Relaxed structures from a DFT study of the aqueous equilibrium [CaCl(H2O)6]⁺ ⇌ [CaCl(OH)(H2O)4] + H2O + H⁺

They can include metastable forms and fragments. Learned potentials proposed many of the starting structures.

A dissolved species (1 Ca, 1 Cl, 12 H and 6 O atoms, charge +1, singlet), relaxed in B3LYP-D4 in a continuum of water:
20
pbc="F F F"
Ca 0.139 -0.307 0.282
Cl 1.136 -2.259 1.841
O 0.901 -1.253 -1.846
O -0.594 1.489 -1.156
O -1.654 -1.689 -0.643
O -1.837 0.044 1.691
O 0.581 1.554 1.799
O 2.46 0.484 -0.079
H 0.327 -1.606 -2.543
H -2.443 -1.946 -0.14
H -0.909 1.359 -2.064
H -1.759 0.444 2.571
H 1.404 2.063 1.734
H 2.589 1.219 -0.699
H -0.068 2.159 2.189
H -1.468 -2.446 -1.221
H -2.576 -0.579 1.764
H 1.659 -0.865 -2.31
H 3.139 -0.164 -0.322
H -1.026 2.3 -0.847

A dissolved species (1 Ca, 1 Cl, 10 H and 5 O atoms, charge +1, singlet), relaxed in B3LYP-D4 in a continuum of water:
17
pbc="F F F"
Ca 0.144 -0.448 -0.053
Cl 0.969 -2.962 -0.348
O -0.852 -0.734 2.101
O 2.171 0.238 0.968
O 0.951 0.393 -2.131
O -0.606 1.799 0.254
O -1.949 -0.872 -1.083
H -1.584 -1.343 2.288
H -0.361 -0.659 2.934
H 2.942 -0.318 1.163
H 2.403 1.128 1.274
H 1.855 0.682 -2.33
H 0.491 0.362 -2.984
H -0.517 2.536 -0.37
H -1.128 2.142 0.995
H -2.664 -0.232 -1.226
H -2.266 -1.711 -1.453

A dissolved species (1 Ca, 1 Cl, 10 H and 5 O atoms, charge +1, singlet), relaxed in B3LYP-D4 in a continuum of water:
17
pbc="F F F"
Ca 0.146 -0.469 -0.018
Cl 0.888 -3.015 -0.212
O -0.827 -0.785 2.131
O 2.256 0.203 0.849
O 0.936 0.367 -2.101
O -0.6 1.759 0.401
O -1.901 -0.831 -1.173
H -0.941 -1.632 2.59
H -1.327 -0.136 2.649
H 3.065 -0.329 0.893
H 2.513 1.098 1.118
H 1.832 0.677 -2.301
H 0.462 0.365 -2.948
H -0.522 2.51 -0.207
H -1.128 2.08 1.149
H -2.618 -0.191 -1.297
H -2.235 -1.672 -1.522

A dissolved species (1 Ca, 1 Cl, 10 H and 5 O atoms, charge +1, singlet), relaxed in B3LYP-D4 in a continuum of water:
17
pbc="F F F"
Ca 0.156 -0.431 -0.046
Cl 1.018 -2.931 -0.359
O -0.835 -0.739 2.107
O 2.179 0.262 0.979
O 0.939 0.437 -2.129
O -0.623 1.807 0.255
O -1.937 -0.86 -1.074
H -1.75 -1.03 2.242
H -0.348 -1.05 2.886
H 2.971 -0.277 1.13
H 2.393 1.147 1.312
H 1.869 0.623 -2.333
H 0.515 0.267 -2.986
H -0.543 2.541 -0.373
H -1.09 2.166 1.024
H -2.655 -0.224 -1.216
H -2.26 -1.707 -1.418

A dissolved species with 12 outer waters (1 Ca, 1 Cl, 36 H and 18 O atoms, charge +1, singlet), relaxed in B3LYP-D4 in a continuum of water:
56
pbc="F F F"
Ca 0.425 -0.516 0.332
Cl 1.333 -2.377 2.168
O 1.029 -1.614 -1.81
O -0.528 1.143 -1.184
O -1.433 -2.003 -0.42
O -1.476 -0.048 1.865
O 0.87 1.588 1.586
O 2.774 -0.002 -0.116
H 0.286 -1.84 -2.389
H -2.154 -2.076 0.244
H -1.184 0.693 -1.774
H -1.147 0.179 2.763
H 1.728 2.045 1.411
H 3.113 0.846 0.247
H 0.163 2.232 1.388
H -1.187 -2.942 -0.603
H -2.125 -0.778 1.983
H 1.668 -1.107 -2.368
H 3.027 0.01 -1.063
H -1.04 1.775 -0.621
O 1.363 2.325 -2.734
H 0.631 1.941 -2.182
H 0.934 2.69 -3.523
O 1.935 -3.962 -0.572
H 1.753 -3.172 -1.129
H 1.904 -3.597 0.338
O 2.938 4.063 -1.315
H 2.331 3.491 -1.847
H 2.43 4.867 -1.128
O -1.693 2.545 0.821
H -2.477 3.141 0.851
H -1.943 1.709 1.267
O -2.14 -0.518 -2.617
H -3.093 -0.347 -2.649
H -2.011 -1.155 -1.873
O 2.853 0.057 -2.898
H 2.38 0.92 -3.003
H 3.464 -0.027 -3.645
O -0.706 -4.649 -0.586
H -0.962 -5.281 -1.274
H 0.28 -4.552 -0.645
O -1.219 -4.305 2.161
H -0.433 -3.727 2.284
H -1.133 -4.591 1.226
O -3.827 4.299 0.846
H -4.556 4.022 0.269
H -4.235 4.4 1.721
O 3.311 2.527 0.87
H 4.015 2.862 1.445
H 3.234 3.159 0.106
O -3.026 -2.307 1.825
H -2.479 -3.106 2.049
H -3.955 -2.553 1.947
O -0.044 0.825 4.083
H 0.446 1.208 3.32
H -0.414 1.587 4.553

A dissolved species with 12 outer waters (1 Ca, 1 Cl, 34 H and 17 O atoms, charge +1, singlet), relaxed in B3LYP-D4 in a continuum of water:
53
pbc="F F F"
Ca -0.608 -0.808 0.166
Cl -0.24 -3.479 0.558
O -1.39 -0.404 2.396
O 1.555 -0.227 1.008
O 0.348 -0.398 -2.027
O -1.271 1.485 -0.082
O -2.648 -1.286 -1.003
H -0.653 -0.594 3.023
H -1.606 0.547 2.536
H 2.349 -0.703 0.658
H 1.765 0.738 0.962
H 1.189 -0.889 -2.221
H -0.287 -0.727 -2.701
H -0.655 2.034 -0.613
H -1.409 1.923 0.796
H -3.25 -0.514 -1.055
H -2.439 -1.541 -1.932
O 2.539 -1.929 -2.449
H 3.037 -1.895 -1.593
H 3.18 -1.732 -3.148
O -1.484 -1.965 -3.41
H -0.853 -2.706 -3.212
H -1.799 -2.102 -4.315
O 3.596 -1.757 0.041
H 3.415 -2.592 0.551
H 4.52 -1.524 0.217
O 1.913 2.483 0.757
H 2.836 2.78 0.745
H 1.605 2.534 -0.181
O 0.333 3.954 2.523
H 0.904 3.482 1.87
H 0.252 4.856 2.179
O 0.399 -3.763 -2.578
H 0.175 -3.786 -1.623
H 1.205 -3.202 -2.608
O 1.027 -0.921 3.657
H 1.338 -0.246 4.278
H 1.382 -0.648 2.78
O -4.411 2.9 1.519
H -4.638 3.794 1.22
H -4.341 2.366 0.694
O -3.902 1.267 -0.743
H -4.165 1.69 -1.575
H -2.937 1.46 -0.641
O 2.771 -3.919 1.42
H 3.055 -4.779 1.072
H 1.818 -3.853 1.183
O -1.862 2.32 2.419
H -1.193 3.036 2.533
H -2.738 2.718 2.205
O 0.773 2.303 -1.72
H 0.798 2.855 -2.515
H 0.703 1.365 -2.021

A dissolved species with 12 outer waters (1 Ca, 1 Cl, 38 H and 19 O atoms, charge +1, singlet), relaxed in B3LYP-D4 in a continuum of water:
59
pbc="F F F"
Ca 0.844 -0.07 0.458
Cl 3.269 -1.042 1.835
O 1.396 -0.497 -1.957
O -0.201 1.921 -0.647
O -1.296 -0.89 -0.382
O -0.392 -0.832 2.5
O 0.822 1.786 2.144
O 2.928 1.371 -0.049
H 0.764 0.01 -2.522
H -2.109 -0.376 -0.549
H -0.339 1.723 -1.6
H -1.116 -0.177 2.633
H 1.303 1.711 3.008
H 2.731 2.319 0.115
H 1.105 2.635 1.753
H -1.368 -1.656 -0.991
H -0.815 -1.709 2.351
H 2.292 -0.186 -2.23
H 3.446 1.04 0.709
H -1.101 2.141 -0.305
O 1.081 -2.61 0.378
H 1.952 -2.599 0.824
H 1.226 -2.986 -0.519
O 1.585 3.744 0.271
H 1.569 4.673 -0.002
H 0.87 3.279 -0.229
O -1.546 -2.889 -2.313
H -0.594 -3.131 -2.427
H -2.022 -3.715 -2.142
O -3.746 0.311 -1.269
H -3.469 -0.019 -2.159
H -4.518 -0.215 -1.013
O -2.596 -0.692 -3.533
H -2.253 -1.563 -3.214
H -3.025 -0.861 -4.386
O 1.142 -3.137 -2.321
H 1.769 -3.556 -2.929
H 1.322 -2.159 -2.345
O -0.485 1.014 -3.251
H -1.266 0.441 -3.45
H -0.282 1.495 -4.066
O 3.935 0.465 -2.401
H 3.724 0.946 -1.564
H 4.017 1.152 -3.079
O -2.765 2.329 0.248
H -3.223 1.672 -0.329
H -3.212 3.177 0.104
O -1.063 -3.436 1.874
H -0.299 -3.291 1.265
H -1.833 -3.511 1.291
O -1.865 1.501 2.758
H -0.933 1.78 2.609
H -2.311 1.764 1.923
O 0.905 -0.942 4.913
H 0.409 -0.944 4.055
H 0.222 -0.983 5.599
O 2.058 1.504 4.557
H 1.655 0.632 4.801
H 1.7 2.137 5.198

A dissolved species (1 Ca, 1 Cl, 11 H and 6 O atoms, singlet), relaxed in B3LYP-D4 in a continuum of water:
19
pbc="F F F"
Ca -0.333 -0.065 0.377
Cl -2.068 -0.543 2.379
O 0.62 1.967 1.296
O 1.472 0.191 -1.198
O 1.466 -0.89 1.807
O -1.701 -0.627 -1.531
O -1.853 1.744 -0.522
O -0.434 -2.507 -0.293
H 0.1 2.78 1.39
H 1.203 1.943 2.071
H 2.126 0.907 -1.179
H 1.413 -0.08 -2.127
H 2.274 -1.25 1.409
H 1.245 -1.505 2.524
H -1.394 -0.572 -2.447
H -1.984 0.946 -1.126
H -1.472 2.441 -1.077
H -0.996 -2.008 -0.966
H 0.315 -2.871 -0.788

A dissolved species (1 Ca, 1 Cl, 9 H and 5 O atoms, singlet), relaxed in B3LYP-D4 in a continuum of water:
16
pbc="F F F"
Ca 0.437 0.175 -0.4
Cl 2.309 -1.34 -1.644
O -1.308 -0.196 -2.038
O -0.497 -1.919 0.469
O 1.896 0.251 1.54
O 0.809 2.184 -1.129
O -1.219 0.962 1.196
H 0.923 3.079 -1.465
H -1.036 -1.962 1.274
H 1.574 0.481 2.426
H -1.659 1.82 1.094
H -1.659 -1.08 -2.232
H 0.044 -2.724 0.483
H -1.336 0.28 -2.882
H -1.876 0.388 1.621
H 2.599 -0.401 1.686

A dissolved species (1 Ca, 1 Cl, 9 H and 5 O atoms, singlet), relaxed in B3LYP-D4 in a continuum of water:
16
pbc="F F F"
Ca 0.407 0.472 -0.164
Cl 3.042 0.79 0.396
O -0.08 2.216 -1.359
O 0.74 -0.876 -2.136
O -0.086 1.391 2.027
O -1.915 -0.231 -0.017
O 0.626 -1.737 0.875
H 1.402 -1.943 1.42
H -0.9 1.191 2.515
H -2.577 0.053 -0.668
H -0.318 2.97 -1.909
H 0.809 -1.842 -2.165
H -0.105 -2.231 1.279
H -2.185 -1.125 0.245
H 0.541 -0.601 -3.045
H 0.597 1.504 2.706

A dissolved species (1 Ca, 1 Cl, 7 H and 4 O atoms, singlet), relaxed in B3LYP-D4 in a continuum of water:
13
pbc="F F F"
Ca 0.444 -0.336 0.112
Cl 2.69 -1.631 -0.386
O -0.964 -0.893 1.706
O -0.312 1.023 -1.663
O 1.469 1.568 1.077
O -1.2 -1.985 -0.672
H 0.006 1.912 -1.89
H -1.123 -0.96 2.655
H -1.534 -1.853 0.252
H 2.358 1.904 0.88
H -1.944 -1.791 -1.262
H -0.914 0.767 -2.379
H 1.025 2.276 1.57

A dissolved species with 12 outer waters (1 Ca, 1 Cl, 33 H and 17 O atoms, singlet), relaxed in B3LYP-D4 in a continuum of water:
52
pbc="F F F"
Ca -0.058 0.219 -1.163
Cl 1.489 -1.421 -2.742
O -1.905 0.209 -2.707
O -1.201 -1.704 -0.13
O 1.447 0.127 0.721
O 0.45 2.316 -1.88
O -1.422 1.329 0.539
H 1.22 2.59 -2.395
H -1.117 -1.617 0.845
H 1.059 -0.384 1.455
H -1.09 2.26 0.586
H -2.71 -0.208 -2.325
H -0.808 -2.574 -0.387
H -2.121 1.153 -2.895
H -2.399 1.383 0.38
H 2.398 -0.179 0.619
O 1.807 2.499 2.088
H 1.274 2.402 2.893
H 1.667 1.653 1.595
O 5.102 -0.328 2.906
H 4.587 -0.77 3.597
H 4.865 0.631 2.983
O -0.074 3.715 0.3
H 0.202 3.267 -0.56
H 0.624 3.462 0.938
O -4.089 1.294 -0.001
H -4.096 0.379 -0.38
H -4.652 1.25 0.786
O -1.817 2.932 -3.051
H -0.916 2.783 -2.609
H -2.332 3.446 -2.412
O -0.782 -0.621 2.392
H -1.287 -0.684 3.216
H -1.101 0.192 1.935
O -3.719 -1.141 -1.135
H -2.909 -1.503 -0.708
H -4.323 -1.9 -1.309
O 4.453 2.329 2.871
H 4.546 2.818 3.703
H 3.503 2.428 2.617
O 0.101 -3.859 -1.194
H 0.566 -3.242 -1.8
H -0.455 -4.404 -1.773
O 3.7 -2.935 -1.012
H 3.007 -2.528 -1.578
H 3.235 -3.634 -0.526
O -5.486 -3.201 -1.657
H -5.218 -3.75 -2.41
H -5.578 -3.828 -0.921
O 3.97 -0.566 0.4
H 3.984 -1.47 0.011
H 4.407 -0.616 1.283

A dissolved species with 12 outer waters (1 Ca, 1 Cl, 35 H and 18 O atoms, singlet), relaxed in B3LYP-D4 in a continuum of water:
55
pbc="F F F"
Ca -0.67 0.507 -0.295
Cl -2.885 -0.163 1.221
O -0.66 2.559 0.98
O 1.485 0.568 -1.448
O 0.892 -0.214 1.406
O -1.028 -1.284 -1.68
O -1.361 2.197 -1.843
O 0.124 -3.269 -0.364
H -0.26 3.316 0.502
H -0.337 2.582 1.91
H 2.025 1.37 -1.255
H 1.377 0.522 -2.433
H 1.457 -0.966 1.134
H 0.444 -0.424 2.264
H -0.399 -1.296 -2.416
H -1.428 1.957 -2.796
H -0.784 2.986 -1.776
H -0.387 -2.542 -0.847
H 1.023 -2.893 -0.28
O 0.284 2.303 3.593
H 1.195 2.215 3.245
H -0.018 1.379 3.717
O -1.63 1.079 -4.332
H -2.263 0.381 -4.006
H -2.035 1.479 -5.116
O -0.718 -0.38 3.572
H -1.502 -0.348 2.983
H -0.68 -1.309 3.915
O 0.436 4.175 -1.009
H 1.352 3.821 -0.911
H 0.524 5.134 -1.112
O -0.951 -4.188 1.89
H -0.834 -5.149 1.859
H -0.517 -3.834 1.059
O 0.992 0.273 -4.103
H 1.542 0.764 -4.733
H 0.068 0.577 -4.272
O -3.138 -0.764 -3.091
H -2.344 -1.035 -2.503
H -3.386 -1.563 -3.579
O 2.595 1.844 1.978
H 3.418 1.5 2.359
H 2.052 1.046 1.755
O -0.567 -3 4.323
H 0.316 -3.223 4.655
H -0.638 -3.461 3.449
O 2.492 -1.722 -0.259
H 3.456 -1.808 -0.253
H 2.286 -0.916 -0.79
O -3.583 -3.272 1.574
H -2.686 -3.657 1.696
H -3.408 -2.318 1.442
O 2.774 2.829 -0.561
H 2.816 2.548 0.389
H 3.673 3.09 -0.809
